Relaxed point defects in GaAl3N4 (Pm)

Each is one defect in a periodic cell, named by the atoms that it adds and removes. Nearby atoms may have rearranged, and its site needn't be the most stable one. Unless it was free, the lattice is the bulk crystal's, which may come from another functional.

Fe in place of one Al atom (Al23FeGa8N32, charge -2, atomic moments summing to 2.7 μB), loosely relaxed in r2SCAN:
64
Lattice="-5.0348 6.2501 -5.4107 -5.0348 -6.2501 -5.4107 -5.0419 6.2501 5.4104" pbc="T T T"
Al -10.071 1.565 -8.12
N -8.247 -1.722 -8.031
N -8.25 1.727 -8.029
N -10.707 4.682 -6.379
Al -7.566 -1.569 -6.346
N -10.724 1.56 -6.345
Al -7.567 1.57 -6.345
Al -12.602 4.701 -6.325
Al -7.559 4.685 -6.34
Ga -10.068 0 -5.418
N -8.109 0.001 -5.409
Ga -10.07 3.129 -5.415
N -8.112 3.143 -5.394
Ga -15.092 6.251 -5.408
N -5.675 -3.117 -3.579
Al -7.567 0 -3.6
N -5.664 0.001 -3.574
N -10.7 3.119 -3.57
Al -7.562 3.129 -3.6
N -5.674 3.118 -3.579
N -10.434 6.249 -3.59
Fe -12.498 6.256 -3.563
Al -7.606 6.25 -3.604
N -5.688 6.251 -3.565
N -8.18 -1.57 -2.733
Al -5.035 -1.567 -2.724
N -3.139 -1.537 -2.728
N -3.14 1.539 -2.728
Al -10.076 1.566 -2.713
N -8.18 1.571 -2.734
Al -5.036 1.569 -2.723
Al -10.078 4.694 -2.724
N -8.157 4.667 -2.693
Al -5.035 4.687 -2.71
Al -10.08 7.805 -2.725
N -8.157 7.834 -2.693
N -10.721 1.574 -0.959
N -5.672 1.568 -0.967
N -10.721 10.927 -0.96
Al -7.567 1.55 -0.914
Al -2.524 1.566 -0.93
N -10.711 4.684 -0.949
Al -7.564 4.682 -0.91
N -5.688 4.69 -0.934
N -10.711 7.817 -0.949
Al -7.565 7.819 -0.91
N -8.161 0 -0.148
Ga -5.032 0 -0.011
N -3.048 0.001 -0.034
Ga -10.078 3.122 -0.004
N -8.116 3.127 -0.004
Ga -5.035 3.121 -0.003
N -3.077 3.108 0.016
Ga -10.086 6.25 -0.016
N -8.12 6.251 -0.007
Ga -10.078 9.38 -0.004
N -8.116 9.375 -0.004
Al -7.574 3.111 1.819
N -5.665 3.131 1.841
Al -2.528 3.122 1.811
Al -7.561 6.251 1.801
N -5.659 6.25 1.843
Al -7.574 9.391 1.819
Al -5.041 4.685 2.698

Fe in place of one Al atom (Al23FeGa8N32, atomic moments summing to 4.6 μB), relaxed in r2SCAN:
64
Lattice="-5.0348 6.2501 -5.4107 -5.0348 -6.2501 -5.4107 -5.0419 6.2501 5.4104" pbc="T T T"
N -8.195 -1.621 -8.091
Al -10.087 1.569 -8.121
N -8.195 1.622 -8.091
N -10.711 1.563 -6.355
N -10.706 4.688 -6.364
Al -7.555 -1.568 -6.316
Al -7.555 1.57 -6.315
Al -12.593 4.679 -6.342
Al -7.557 4.688 -6.331
Ga -10.071 0 -5.415
N -8.108 0.001 -5.417
Ga -10.071 3.126 -5.414
N -8.11 3.133 -5.409
N -5.663 -3.121 -3.572
Al -7.563 0.001 -3.604
N -5.662 0 -3.571
N -10.698 3.126 -3.569
Al -7.56 3.128 -3.604
N -5.662 3.122 -3.572
Fe -12.6 6.251 -3.603
N -10.632 6.251 -3.571
Al -7.564 6.251 -3.601
N -5.656 6.25 -3.569
N -8.177 -1.566 -2.724
Al -5.039 -1.562 -2.718
N -3.139 -1.553 -2.715
Al -10.077 1.562 -2.717
N -8.177 1.567 -2.724
Al -5.039 1.562 -2.718
N -3.139 1.555 -2.715
Al -10.068 4.678 -2.709
N -8.167 4.686 -2.71
Al -5.052 4.682 -2.71
Al -10.067 7.824 -2.709
N -8.167 7.815 -2.71
N -10.714 1.567 -0.955
N -5.672 1.564 -0.954
N -10.71 4.688 -0.95
N -10.71 7.814 -0.95
N -10.713 10.934 -0.955
Al -7.559 1.573 -0.931
Al -2.523 1.564 -0.92
Al -7.561 4.689 -0.914
N -5.676 4.688 -0.944
Al -7.561 7.812 -0.914
N -8.134 0 -0.072
Ga -5.029 0.001 -0.016
N -3.066 0.001 -0.005
Ga -0.013 0.001 -0.01
Ga -10.076 3.124 -0.003
N -8.113 3.125 -0.005
Ga -5.036 3.124 -0.003
N -3.076 3.119 0.001
Ga -10.076 6.251 -0.004
N -8.114 6.251 -0.004
Ga -10.076 9.377 -0.003
N -8.112 9.376 -0.005
Al -7.563 3.139 1.805
N -5.664 3.126 1.841
Al -2.526 3.124 1.806
Al -7.563 6.251 1.806
N -5.662 6.251 1.84
Al -7.563 9.363 1.805
Al -5.042 4.689 2.694

Fe in place of one Al atom (Al23FeGa8N32, charge +2, atomic moments summing to 2.8 μB), relaxed in r2SCAN:
64
Lattice="-5.0348 6.2501 -5.4107 -5.0348 -6.2501 -5.4107 -5.0419 6.2501 5.4104" pbc="T T T"
N -8.178 -1.565 -8.131
Al -10.086 1.568 -8.133
N -8.185 1.56 -8.137
N -10.718 1.563 -6.376
Al -7.611 1.552 -6.352
N -10.694 4.7 -6.353
Al -7.553 -1.56 -6.342
Al -12.582 4.699 -6.329
Al -7.553 4.684 -6.34
Ga -10.069 -0.001 -5.424
N -8.101 0.001 -5.427
Ga -10.067 3.125 -5.42
N -8.095 3.116 -5.432
Al -7.55 -3.063 -3.636
N -5.665 -3.122 -3.569
Al -7.553 0.019 -3.614
N -5.65 0.006 -3.591
N -10.695 3.126 -3.583
Al -7.561 3.117 -3.616
N -5.657 3.116 -3.597
Al -12.652 6.245 -3.602
Al -7.569 6.215 -3.632
N -5.678 6.259 -3.567
N -10.706 6.262 -3.529
Al -5.03 -1.559 -2.72
N -3.124 -1.566 -2.725
N -8.156 -1.541 -2.716
Al -10.069 1.562 -2.723
N -8.171 1.567 -2.721
Al -5.024 1.561 -2.732
N -3.128 1.56 -2.721
Al -10.059 4.645 -2.693
N -8.173 4.686 -2.719
Al -5.044 4.685 -2.726
Fe -10.09 7.816 -2.732
N -8.232 7.859 -2.729
N -10.698 1.559 -0.958
N -5.669 1.562 -0.958
N -10.708 4.675 -0.952
N -5.667 4.676 -0.95
N -10.695 7.786 -1.02
N -10.708 10.939 -0.959
Al -7.56 1.562 -0.928
Al -2.505 1.563 -0.931
Al -7.552 4.681 -0.921
Al -7.559 7.823 -0.875
Ga -4.997 3.116 -0.065
Ga -10.074 0.009 -0.005
N -8.107 0.002 -0.004
Ga -5.014 0.015 -0.041
N -3.074 0.002 -0.013
Ga -10.069 3.11 -0.003
N -8.099 3.124 -0.006
N -3.063 3.128 -0.018
Ga -10.048 6.191 0.004
N -8.109 6.25 -0.017
Ga -10.049 9.418 -0.006
N -8.112 9.384 -0.011
Al -7.604 3.115 1.805
N -5.656 6.243 1.825
Al -7.556 6.252 1.804
Al -7.562 9.374 1.808
N -5.604 3.108 1.854
Al -5 4.735 2.717
